Relaxed structures: amorphous SiO2/HfO2 with an oxide layer of 75% Th and 25% Zr

Each slab has the added oxide between SiO2 below and HfO2 above. Learned potentials melted, quenched and relaxed it. DFT then relaxed only its middle, for up to 12 steps.

A slab (Hf24O112Si24Th6Zr2), relaxed in r2SCAN:
168
Lattice="10.5 0 0 0 10.5 0 0 0 30" pbc="T T F"
O 3.287 2.171 5.438
O 3.533 9.895 5.382
O 1.272 0.677 5.471
O 3.229 7.18 5.731
O 9.991 2.781 5.825
O 2.45 4.68 5.949
Si 2.821 0.724 5.985
O 5.011 3.895 6.125
O 9.232 0.253 6.174
Si 0.002 1.269 6.232
O 7.404 2.807 6.281
Si 3.462 3.5 6.345
Si 3.416 8.642 6.412
Si 2.376 6.126 6.643
Si 8.826 3.444 6.753
O 0.836 6.633 6.805
O 8.62 5.064 6.851
Si 6.089 3.212 7.129
O 1.993 8.897 7.208
O 4.726 8.61 7.346
O 7.237 9.408 7.299
O 6.768 6.92 7.545
Si 8.752 9.887 7.473
O 3.221 0.674 7.591
O 9.786 8.64 7.646
Si 0.744 7.982 7.735
O 0.48 1.343 7.791
O 3.233 3.182 7.944
O 5.498 1.942 7.951
Si 7.53 5.58 7.967
Si 6.188 8.374 7.963
O 6.457 4.384 8.18
O 3.021 6.167 8.158
O 9.069 2.975 8.295
Si 3.953 1.817 8.493
O 8.807 0.345 8.793
Si 9.789 1.639 8.852
O 0.995 7.503 9.252
O 8.379 5.869 9.356
Si 2.43 6.799 9.563
O 6.15 8.489 9.558
O 3.881 1.339 10.015
O 3.313 8.003 10.31
O 10.266 1.824 10.369
O 2.4 5.72 10.74
O 5.222 5.448 10.894
Si 8.517 5.973 10.951
Si 6.665 8.501 11.075
O 1.307 10.297 11.201
O 7.373 9.921 11.308
Th 3.475 10.173 11.428
O 7.739 7.329 11.471
Si 0.233 0.905 11.621
O 10.028 5.996 11.585
O 7.738 4.776 11.729
Si 6.127 4.713 11.994
O 5.369 8.408 12.04
O 5.74 3.154 12.16
Th 3.803 6.62 12.162
O 9.486 0.368 12.48
O 1.025 1.904 12.636
Si 7.981 10.37 12.753
O 4.269 1.105 13.126
Si 0.069 5.723 13.101
O 7.05 1.114 13.209
Si 5.677 1.945 13.225
O 5.74 5.66 13.311
O 1.661 5.977 13.447
O 3.046 8.905 13.412
O 10.248 4.132 13.517
O 7.933 9.151 13.791
Si 0.681 2.835 13.879
O 9.608 6.441 14.189
O 2.082 3.474 14.364
Th 7.392 7.089 14.449
O 5.487 2.559 14.695
Si 2.636 9.209 14.956
O 2.06 0.248 15.213
O 10.423 2.166 15.16
Zr 3.442 2.087 15.294
Hf 2.564 5.505 15.331
O 7.402 5.007 15.432
O 1.636 8.033 15.454
O 3.853 4.123 15.823
O 4.097 6.703 15.851
O 3.893 9.264 16.034
Th 9.481 4.433 16.084
O 6.298 8.092 16.107
O 1.056 5.572 16.519
Th 5.958 3.695 16.642
Si 4.768 7.991 16.596
Zr 0.611 0.867 16.744
O 10.13 9.497 16.812
O 4.516 1.834 16.904
O 2.01 2.382 16.93
O 8.171 2.839 16.896
O 9.062 6.509 16.876
Hf 0.36 7.594 16.988
O 4.604 8.052 18.237
O 1.799 0.33 18.41
O 9.856 1.144 18.43
O 1.782 7.902 18.388
O 4.518 3.914 18.537
O 7.151 0.974 18.609
Hf 3.332 2.269 18.618
O 9.764 4.293 18.624
O 7.133 4.412 18.63
Th 8.318 9.529 18.585
O 7.177 7.58 18.676
O 9.826 7.649 18.898
O 4.312 0.538 19.006
Hf 8.362 2.613 18.986
Hf 8.389 6.039 19.109
Hf 3.113 9.357 19.051
O 1.667 2.568 19.868
Hf 0.528 0.7 20.176
Hf 5.627 4.329 20.229
O 1.686 5.791 20.152
Hf 5.724 7.645 20.185
Hf 5.862 0.862 20.252
Hf 0.547 4.216 20.265
Hf 0.775 7.527 20.28
O 6.764 9.516 20.297
O 6.938 2.628 20.462
O 1.657 9.423 20.518
O 9.561 9.788 20.503
O 4.473 6.003 20.646
O 6.981 5.978 20.57
O 4.38 2.491 20.653
O 9.678 2.45 20.663
O 9.68 5.927 20.719
O 4.251 9.116 20.682
O 0.287 0.705 22.33
O 5.535 0.715 22.316
O 0.289 4.207 22.332
O 5.536 4.212 22.316
O 0.288 7.709 22.333
O 5.537 7.714 22.312
O 3.008 0.709 22.511
O 8.261 0.718 22.522
O 3.011 4.212 22.514
O 8.262 4.215 22.521
O 3.008 7.712 22.509
O 8.264 7.717 22.521
Hf 4.128 2.462 22.797
Hf 9.379 2.465 22.817
Hf 4.127 5.964 22.797
Hf 9.379 5.965 22.817
Hf 4.127 9.462 22.794
Hf 9.379 9.467 22.815
Hf 1.546 0.708 23.91
Hf 6.787 0.717 23.904
Hf 1.548 4.209 23.911
Hf 6.789 4.216 23.904
Hf 1.547 7.71 23.911
Hf 6.789 7.717 23.901
O 0.256 2.459 24.285
O 2.698 2.458 24.329
O 5.497 2.468 24.272
O 7.939 2.468 24.339
O 0.251 5.957 24.29
O 2.694 5.963 24.329
O 5.496 5.969 24.271
O 7.936 5.967 24.334
O 0.252 9.465 24.288
O 2.696 9.457 24.329
O 5.496 9.466 24.268
O 7.936 9.468 24.335

A slab (Hf24O112Si24Th6Zr2), relaxed in r2SCAN:
168
Lattice="10.5 0 0 0 10.5 0 0 0 29" pbc="T T F"
O 6.418 1.572 5.041
O 4.098 6.416 5.042
O 6.151 4.342 5.067
O 1.29 6.825 5.086
O 8.534 3.008 5.214
O 9.166 7.465 5.186
O 7.341 9.453 5.348
O 0.769 2.7 5.613
Si 6.956 3.012 5.61
O 6.619 6.899 5.618
O 4.811 10.078 5.606
O 10.021 4.987 5.676
Si 5.498 5.743 5.674
Si 6.309 0.128 5.8
Si 10.364 6.546 5.816
Si 2.75 7.057 5.781
Si 7.791 7.989 5.901
Si 9.867 3.431 6.021
O 2.774 8.665 6.012
O 2.642 0.963 6.071
Si 3.431 10.082 6.435
Si 2.055 2.389 6.569
O 3.116 3.634 6.589
O 6.863 2.955 7.243
O 5.06 5.32 7.181
O 2.64 6.227 7.175
O 6.517 0.387 7.385
O 10.346 6.828 7.427
Si 3.524 4.917 7.534
O 8.091 8.083 7.508
O 9.66 3.035 7.596
O 3.594 10.123 8.041
O 1.585 2.335 8.127
Si 6.589 1.735 8.271
Si 9.029 7.041 8.348
O 8.13 5.674 8.521
Si 0.291 3.149 8.823
O 5.132 1.968 8.946
O 3.401 4.636 9.099
O 0.552 4.784 9.128
O 7.713 1.516 9.403
O 6.093 6.963 9.476
Si 3.298 9.78 9.616
O 6.008 4.372 9.677
Si 7.013 5.636 9.668
O 9.672 7.119 9.831
O 1.826 9.25 10.029
O 10.446 2.516 10.249
Si 4.502 4.553 10.25
O 4.321 8.634 10.178
Si 0.208 5.886 10.313
O 3.512 0.639 10.488
Si 4.675 1.734 10.478
Si 5.166 7.405 10.735
O 1.429 6.809 10.884
Si 7.58 1.248 10.988
O 4.183 3.195 11.086
O 7.571 5.658 11.195
O 4.39 5.939 11.158
O 5.966 1.175 11.285
Si 1.478 8.374 11.377
O 8.377 10.411 11.457
O 10.23 5.028 11.574
O 8.109 2.5 11.861
O 6.165 7.737 11.976
O 0.085 8.967 12.046
Zr 10.196 3.153 12.221
Si 7.284 6.617 12.481
O 2.624 8.407 12.506
Si 9.545 10.117 12.559
O 10.323 1.01 12.947
O 8.626 7.146 13.144
O 1.433 3.314 13.263
O 6.484 5.704 13.589
Th 2.874 4.753 13.723
O 4.471 2.943 13.789
Th 7.057 3.19 13.839
O 6.048 0.911 13.97
O 9.191 3.689 13.96
O 8.916 9.764 14.052
O 3.348 0.345 14.186
Si 4.528 1.409 14.372
O 1.453 6.547 14.427
Th 2.999 8.601 14.693
Th 9.928 7.407 14.955
O 5.383 8.489 15.031
O 4.069 6.251 15.108
O 0.845 9.347 15.176
Th 10.424 0.954 15.306
O 8.148 1.911 15.493
Hf 6.146 6.572 15.483
Th 6.958 10.026 15.631
O 6.85 4.432 15.803
O 7.785 7.701 15.778
O 2.994 4.044 15.933
O 4.759 1.566 15.997
O 9.513 5.5 16.673
Hf 8.4 3.615 16.798
O 9.118 10.217 16.819
O 2.676 7.683 17.018
O 1.857 1.351 17.141
O 10.162 2.605 17.074
Hf 3.385 5.762 17.068
Zr 3.501 2.521 17.204
O 5.45 6.158 17.378
O 6.232 9.287 17.662
O 0.062 7.923 17.909
O 1.511 5.046 17.964
O 7.63 2.271 18.119
O 4.094 4.232 18.394
O 4.803 1.425 18.5
Hf 9.582 6.131 18.55
O 7.907 4.863 18.562
Hf 9.329 9.461 18.589
Hf 0.585 1.982 18.705
Hf 1.923 7.869 18.854
O 8.285 7.664 18.996
Hf 5.959 5.025 19.065
O 3.197 6.444 19.305
O 2.527 2.466 19.35
Hf 6.481 8.579 19.418
O 2.585 9.635 19.351
O 0.095 0.199 19.488
Hf 6.612 1.443 19.47
O 7.799 10.201 19.684
Hf 3.527 0.726 19.834
Hf 2.145 4.717 19.757
O 0.358 3.49 20.004
O 0.609 6.467 19.999
O 5.912 3.23 20.126
O 5.837 6.718 20.055
O 5.325 10.213 20.152
O 4.085 1.447 21.709
O 9.335 1.447 21.711
O 4.085 4.949 21.709
O 9.335 4.948 21.711
O 4.086 8.447 21.708
O 9.336 8.446 21.71
O 1.363 1.444 21.911
O 6.614 1.446 21.907
O 1.363 4.944 21.909
O 6.614 4.946 21.905
O 1.364 8.445 21.908
O 6.614 8.447 21.905
Hf 0.251 3.194 22.197
Hf 5.502 3.197 22.192
Hf 0.251 6.694 22.196
Hf 5.501 6.696 22.191
Hf 0.253 10.193 22.196
Hf 5.503 10.198 22.193
Hf 2.839 1.444 23.296
Hf 8.088 1.445 23.296
Hf 2.839 4.943 23.296
Hf 8.088 4.946 23.296
Hf 2.84 8.443 23.295
Hf 8.087 8.446 23.295
O 1.693 3.194 23.724
O 4.134 3.196 23.664
O 6.943 3.197 23.719
O 9.384 3.197 23.67
O 1.695 6.694 23.721
O 4.135 6.697 23.667
O 6.943 6.697 23.718
O 9.384 6.697 23.67
O 1.694 10.193 23.721
O 4.136 10.196 23.665
O 6.943 10.197 23.718
O 9.385 10.195 23.668

A slab (Hf24O112Si24Th6Zr2), relaxed in r2SCAN:
168
Lattice="10.5 0 0 0 10.5 0 0 0 30" pbc="T T F"
O 2.559 4.74 5.448
O 5.259 4.156 5.518
O 4.433 6.752 5.462
O 10.474 4.151 5.785
Si 4.066 5.213 5.896
O 2.59 8.597 5.895
O 5.955 1.586 6.003
O 5.133 9.379 5.958
O 7.864 3.404 6.196
O 10.284 9.016 6.173
Si 4.122 8.143 6.301
Si 6.244 3.152 6.382
Si 1.242 4.993 6.4
O 0.971 6.608 6.431
O 7.634 10.082 6.459
Si 6.064 0.06 6.616
Si 1.165 8.214 6.602
Si 9.262 3.897 6.86
Si 8.955 9.348 7.098
O 3.843 5.244 7.495
O 9.126 5.378 7.502
O 8.441 7.936 7.672
O 5.896 3.523 7.928
O 4.256 7.725 7.899
O 1.379 4.453 7.951
O 5.434 0.229 8.116
O 9.848 2.943 8.074
O 1.408 8.662 8.135
O 6.817 6.023 8.276
O 9.446 10.3 8.312
Si 8.358 6.497 8.352
Si 3.867 6.323 8.689
Si 0.545 3.571 9.049
Si 6.134 4.733 8.989
O 7.271 1.411 9.331
O 1.695 2.385 9.325
Si 5.673 1.088 9.439
O 2.492 6.651 9.451
Si 8.64 0.511 9.565
O 4.478 2.217 9.617
Si 1.969 8.184 9.591
O 4.86 5.522 9.689
O 8.873 6.558 9.9
O 3.233 9.101 10.001
O 6.984 4.126 10.206
Si 2.97 2.257 10.289
O 0.221 4.305 10.405
O 9.627 1.432 10.461
O 8.106 9.776 10.476
O 5.347 0.085 10.676
O 1.013 8.182 10.923
Si 3.854 10.087 11.086
O 2.903 0.887 11.179
O 2.878 3.407 11.432
Si 8.923 6.544 11.51
Si 7.098 4.062 11.835
Si 9.349 1.819 12.041
O 8.726 8.01 12.147
Si 8.159 9.536 12.078
O 8.077 2.818 12.158
Zr 1.209 4.264 12.235
O 7.826 5.544 12.198
O 10.373 6.201 12.219
Si 1.138 7.352 12.343
O 2.274 6.204 12.462
O 4.06 9.429 12.55
O 5.739 3.913 12.635
O 8.931 0.34 12.695
O 0.107 2.603 12.655
O 6.667 9.257 12.678
Si 5.367 9.865 13.444
Th 4.05 2.642 13.652
O 1.264 8.173 13.718
O 5.504 0.884 13.858
O 2.325 4.115 13.944
O 2.595 1.081 14.091
Th 7.002 7.203 14.62
O 8.49 8.745 14.635
O 5.262 8.984 14.806
Th 2.526 6.161 15.005
O 5.327 5.726 15.333
Th 1.874 10.034 15.369
O 8.247 5.692 15.525
O 0.687 5.393 15.76
O 4.358 3.294 15.882
O 10.428 0.147 16.048
O 2.917 8.067 16.151
Hf 8.835 9.574 16.361
O 7.31 0.479 16.454
Si 4.904 4.716 16.531
Zr 5.572 10.177 16.542
O 3.675 0.473 16.669
O 6.961 8.247 16.736
Hf 9.619 5.781 16.819
O 10.054 7.8 16.84
O 3.538 5.414 17.104
O 5.806 4.123 17.78
Th 3.387 2.517 18.077
O 9.021 4.114 18.21
O 5.481 1.435 18.449
O 1.534 3.862 18.412
Th 3.383 7.778 18.387
O 1.546 9.174 18.445
O 5.323 9.295 18.372
O 1.486 1.32 18.487
O 8.73 9.279 18.515
O 8.756 1.542 18.623
O 1.406 6.524 18.611
O 5.433 6.668 18.622
O 8.677 6.655 18.597
Hf 7.088 2.673 18.738
Hf 6.995 7.981 18.841
Hf 10.446 8.018 18.928
Hf 10.479 2.697 18.953
O 3.68 4.111 19.824
Hf 1.739 0.012 20.048
Hf 1.804 5.16 20.027
Hf 5.17 0.09 20.075
Hf 8.703 0.098 20.117
O 7.013 4.123 20.121
Hf 5.268 5.324 20.083
Hf 8.77 5.314 20.122
O 3.489 9.396 20.153
O 6.943 9.436 20.3
O 3.475 1.4 20.387
O 10.473 4.127 20.405
O 10.436 9.456 20.391
O 6.981 1.491 20.504
O 3.459 6.538 20.487
O 10.463 1.452 20.571
O 7.044 6.668 20.564
O 10.356 6.7 20.569
O 1.721 0.272 22.192
O 5.219 0.273 22.192
O 8.723 0.273 22.192
O 1.719 5.523 22.19
O 5.221 5.524 22.191
O 8.722 5.523 22.189
O 1.721 2.798 22.384
O 5.221 2.799 22.386
O 8.718 2.799 22.384
O 1.72 8.05 22.382
O 5.221 8.05 22.385
O 8.72 8.049 22.384
Hf 3.47 1.683 22.675
Hf 6.969 1.684 22.675
Hf 10.469 1.684 22.674
Hf 3.47 6.935 22.673
Hf 6.97 6.935 22.673
Hf 10.469 6.934 22.672
Hf 1.721 4.269 23.773
Hf 5.221 4.27 23.774
Hf 8.72 4.27 23.773
Hf 1.721 9.519 23.774
Hf 5.221 9.52 23.775
Hf 8.722 9.52 23.775
O 6.97 0.312 24.149
O 10.471 0.314 24.149
O 3.469 5.564 24.147
O 6.972 5.563 24.146
O 10.469 5.564 24.147
O 3.47 0.314 24.15
O 3.47 3.123 24.2
O 6.97 3.122 24.202
O 10.47 3.123 24.197
O 3.469 8.372 24.199
O 6.971 8.371 24.201
O 10.471 8.372 24.198

A slab (Hf24O112Si24Th6Zr2), relaxed in r2SCAN:
168
Lattice="10.5 0 0 0 10.5 0 0 0 30" pbc="T T F"
O 8.712 0.802 5.467
O 3.571 0.845 5.634
O 0.924 1.578 5.581
O 3.072 6.178 5.623
O 9.361 3.34 5.709
O 2.744 3.464 5.723
O 8.337 8.736 5.908
O 6.132 10.405 5.865
Si 9.87 1.815 6.046
O 0.664 5.128 6.03
O 8.807 6.131 6.118
O 4.128 8.732 6.093
Si 2.43 1.911 6.151
Si 7.721 10.218 6.21
Si 2.249 4.91 6.271
Si 4.583 10.281 6.392
Si 9.651 4.77 6.452
Si 3.612 7.319 6.679
Si 8.448 7.494 6.949
O 9.931 1.533 7.65
O 4.711 6.505 7.557
O 7.008 7.413 7.642
O 2.352 7.602 7.688
O 2.51 1.845 7.778
O 7.852 10.403 7.823
O 2.392 4.998 7.896
O 4.439 0.126 7.995
O 9.295 4.494 8.025
O 9.434 7.773 8.226
O 7.606 2.42 8.319
O 6.715 4.896 8.407
Si 6.062 6.389 8.417
Si 8.604 1.15 8.504
Si 2.115 6.365 8.727
Si 3.667 1.329 8.796
Si 7.96 3.932 8.777
O 4.771 2.489 9.172
O 0.709 6.511 9.468
Si 9.919 7.432 9.694
O 5.854 6.795 9.948
O 3.127 6.292 9.993
O 2.732 1.048 10.117
O 8.996 1.113 10.067
O 8.446 3.678 10.339
O 0.519 2.701 10.38
O 8.855 6.527 10.491
O 10.116 8.792 10.558
Si 4.537 3.086 10.724
O 2.982 3.567 10.71
Si 1.971 2.306 10.883
Si 9.467 2.48 10.855
O 5.54 4.316 11.12
Si 5.697 5.977 11.315
Si 2.917 6.638 11.569
O 2.445 8.196 11.601
O 4.572 1.969 11.954
Si 8.729 6.33 12.106
Si 9.751 9.101 12.121
O 7.058 6.118 12.168
O 4.457 6.514 12.161
O 8.467 10.046 12.313
O 9.508 2.369 12.443
O 2.024 1.9 12.498
O 1.991 5.73 12.502
O 9.346 4.99 12.68
O 9.348 7.665 12.805
O 0.614 9.728 12.794
Si 3.513 1.3 13.038
Si 2.1 9.01 12.962
O 3.263 10.184 13.073
O 7.107 1.722 13.203
Th 7.433 3.925 13.476
Si 7.734 0.301 13.581
O 2.083 8.003 14.196
O 6.577 9.929 14.29
Th 0.235 2.334 14.377
O 9.026 0.471 14.634
O 3.812 1.647 14.576
O 7.788 5.839 14.637
Zr 1.905 5.932 14.555
O 1.763 3.773 14.89
O 8.776 3.169 15.274
O 6 3.613 15.273
O 3.567 5.541 15.534
O 0.372 6.135 15.786
Th 5.026 10.05 15.881
Th 3.864 3.517 16.173
Th 8.707 6.672 16.291
O 0.558 1.245 16.383
O 9.954 8.668 16.484
O 3.389 8.773 16.511
Hf 9.467 0.066 16.564
Hf 7.303 2.988 16.674
O 6.536 8.587 16.767
O 5.611 1.633 16.997
O 7.463 4.934 17.246
O 8.025 1.116 17.384
Th 1.594 8.395 17.637
O 2.296 3.198 18.195
O 4.791 3.844 18.328
O 2.399 10.49 18.338
O 2.367 6.383 18.357
O 10.203 6.377 18.412
O 5.016 10.102 18.519
O 10.315 10.36 18.494
O 10.203 3.188 18.587
O 5.026 6.611 18.633
Hf 1.126 1.521 18.747
Hf 6.121 8.326 18.684
O 7.191 3.051 18.829
Zr 1.084 4.865 18.835
Hf 6.501 1.055 18.948
Hf 6.398 5.064 18.989
O 7.596 6.976 18.953
O 7.5 9.706 19.3
O 2.568 8.442 19.905
Hf 3.76 3.255 20.016
Hf 3.606 10.218 20.018
Hf 8.884 3.132 20.135
Hf 9.167 6.567 20.121
Hf 3.614 6.674 20.068
O 2.564 1.562 20.241
Hf 9.204 10.246 20.175
O 2.525 4.85 20.324
O 7.928 1.364 20.427
O 5.101 1.481 20.422
O 7.895 4.913 20.377
O 10.439 1.445 20.543
O 5.084 4.893 20.629
O 10.409 4.924 20.572
O 5.043 8.421 20.566
O 10.017 8.397 20.562
O 3.916 3.167 22.226
O 9.17 3.186 22.226
O 3.921 6.657 22.232
O 9.173 6.685 22.224
O 3.915 10.18 22.235
O 9.168 10.174 22.234
O 1.193 3.179 22.428
O 6.445 3.176 22.414
O 1.2 6.679 22.424
O 6.446 6.673 22.415
O 1.194 10.176 22.44
O 6.44 10.178 22.43
Hf 0.081 1.429 22.718
Hf 5.324 1.428 22.716
Hf 0.081 4.931 22.711
Hf 5.325 4.923 22.71
Hf 0.081 8.426 22.723
Hf 5.332 8.422 22.713
Hf 2.665 3.175 23.815
Hf 7.909 3.181 23.806
Hf 2.664 6.67 23.817
Hf 7.914 6.676 23.806
Hf 2.665 10.174 23.823
Hf 7.912 10.178 23.814
O 1.514 1.429 24.248
O 3.955 1.427 24.192
O 6.762 1.434 24.239
O 9.201 1.435 24.18
O 1.511 4.929 24.244
O 3.954 4.914 24.186
O 6.76 4.927 24.235
O 9.201 4.935 24.177
O 3.956 8.418 24.18
O 6.765 8.424 24.238
O 9.204 8.427 24.19
O 1.516 8.421 24.254

A slab (Hf24O112Si24Th6Zr2), relaxed in r2SCAN:
168
Lattice="10.5 0 0 0 10.5 0 0 0 30" pbc="T T F"
O 4.519 5.859 5.388
O 6.736 7.377 5.527
O 4.384 8.617 5.489
O 4.951 3.143 5.722
O 5.227 0.574 5.924
O 8.844 5.83 5.865
Si 5.155 7.275 5.911
O 8.979 3.137 6.064
O 2.621 10.382 6.176
O 0.638 4.596 6.321
Si 4.517 4.554 6.379
Si 4.161 9.939 6.396
Si 8.043 7.101 6.462
O 9.036 8.365 6.524
O 8.569 0.456 6.57
O 1.422 2.11 6.631
Si 9.541 4.578 6.58
Si 5.426 1.963 6.739
Si 8.461 1.982 7.086
O 3.075 4.313 7.072
Si 1.598 0.597 7.212
Si 1.624 3.633 7.186
O 6.899 2.22 7.305
Si 9.264 9.726 7.36
O 0.322 10.137 7.405
O 5.689 4.797 7.486
O 5.017 7.252 7.537
O 7.51 6.721 7.959
O 4.37 9.854 8.035
O 4.508 1.939 8.093
O 9.303 4.631 8.214
Si 6.006 6.187 8.258
O 9.339 2.092 8.467
O 2.257 0.732 8.691
O 1.1 3.578 8.739
O 8.564 9.489 8.827
Si 3.866 0.668 8.877
Si 10.008 3.449 9.099
O 5.821 6.109 9.814
O 0.178 9.031 10.347
O 4.211 0.681 10.416
Si 9.041 9.106 10.382
O 9.751 3.492 10.669
O 8.534 7.652 10.883
Si 5.44 6.421 11.324
O 2.68 8.751 11.383
O 1.621 4.462 11.596
O 5.247 8.027 11.623
Si 1.151 9.275 11.607
O 4.091 5.695 11.688
O 8.623 10.112 11.676
O 1.168 0.389 11.82
Si 4.316 1.12 11.94
Si 0.164 3.959 11.916
O 5.669 1.985 12.08
O 6.674 5.868 12.231
Si 3.987 8.726 12.343
O 3.028 2.009 12.501
Zr 8.404 6.638 12.583
O 9.807 5.104 12.709
O 4.346 10.249 12.791
Si 1.507 1.444 12.975
O 0.4 2.661 12.961
O 0.613 8.583 12.962
Th 3.155 4.502 13.231
Si 8.333 10.01 13.31
Si 6.5 2.097 13.49
O 7.997 8.424 13.636
O 7.131 0.591 13.746
O 7.678 3.186 13.691
O 3.621 7.991 13.773
O 1.665 5.866 14.249
O 1.661 0.698 14.407
O 5.356 2.787 14.468
O 4.864 5.667 14.537
O 9.449 10.394 14.456
O 8.111 5.827 14.587
O 2.172 3.365 14.966
Si 4.472 7.194 14.953
Zr 6.6 4.402 15.076
Th 1.169 8.888 15.069
Th 10.487 4.901 15.151
O 5.741 8.002 15.42
O 10.118 7.499 15.617
O 3.252 7.094 16.087
Th 7.839 7.609 16.084
Th 8.824 1.216 16.373
O 0.061 2.682 16.42
Th 2.204 1.866 16.465
O 7.402 3.106 16.471
O 3.252 10.187 16.519
O 6.683 5.633 16.777
O 7.491 9.812 16.901
O 0.415 10.386 16.914
Si 2.837 5.817 17.028
O 3.784 4.5 17.074
O 1.27 5.434 17.054
O 9.257 5.134 17.157
Hf 7.363 4.376 18.198
Hf 3.759 9.655 18.298
O 3.163 6.364 18.533
O 5.525 8.349 18.545
O 8.917 0.422 18.632
O 8.993 2.976 18.606
Hf 10.494 4.473 18.601
O 9.067 8.319 18.614
O 1.94 8.646 18.634
O 5.626 3.12 18.665
O 1.916 3.416 18.723
Hf 0.166 9.7 18.824
O 5.383 0.339 18.928
O 2.702 0.793 18.906
Hf 7.14 9.687 18.921
Hf 4.102 4.476 19.144
O 5.873 5.507 19.307
O 8.584 5.391 19.556
O 0.519 6.034 19.806
O 0.347 0.693 20.196
Hf 9.006 1.81 20.226
Hf 5.74 1.881 20.229
Hf 1.893 2.067 20.212
Hf 9.193 7.096 20.216
Hf 2.15 7.199 20.169
Hf 5.358 7.177 20.208
O 7.329 0.55 20.49
O 3.836 2.932 20.633
O 7.265 8.159 20.567
O 3.777 8.524 20.609
O 7.319 3.092 20.713
O 0.177 3.222 20.668
O 3.727 5.839 20.721
O 0.309 8.434 20.665
O 2.044 1.996 22.344
O 5.536 1.994 22.345
O 9.031 1.994 22.346
O 5.534 7.248 22.323
O 9.032 7.249 22.32
O 2.04 7.252 22.319
O 2.04 4.523 22.529
O 5.536 4.521 22.539
O 9.037 4.52 22.534
O 2.043 9.779 22.517
O 5.545 9.777 22.52
O 9.04 9.778 22.518
Hf 0.289 3.408 22.826
Hf 3.788 3.405 22.831
Hf 7.285 3.406 22.832
Hf 0.291 8.663 22.797
Hf 3.792 8.66 22.799
Hf 7.291 8.659 22.801
Hf 2.043 0.739 23.921
Hf 5.543 0.738 23.924
Hf 9.041 0.738 23.923
Hf 2.04 6.001 23.908
Hf 5.536 6.001 23.915
Hf 9.038 6 23.91
O 0.29 2.034 24.296
O 3.79 2.033 24.305
O 7.285 2.035 24.307
O 0.29 4.853 24.344
O 7.288 4.853 24.35
O 0.287 7.293 24.269
O 3.785 7.292 24.276
O 7.285 7.293 24.278
O 0.292 10.09 24.335
O 3.794 10.089 24.335
O 7.295 10.09 24.34
O 3.785 4.85 24.351
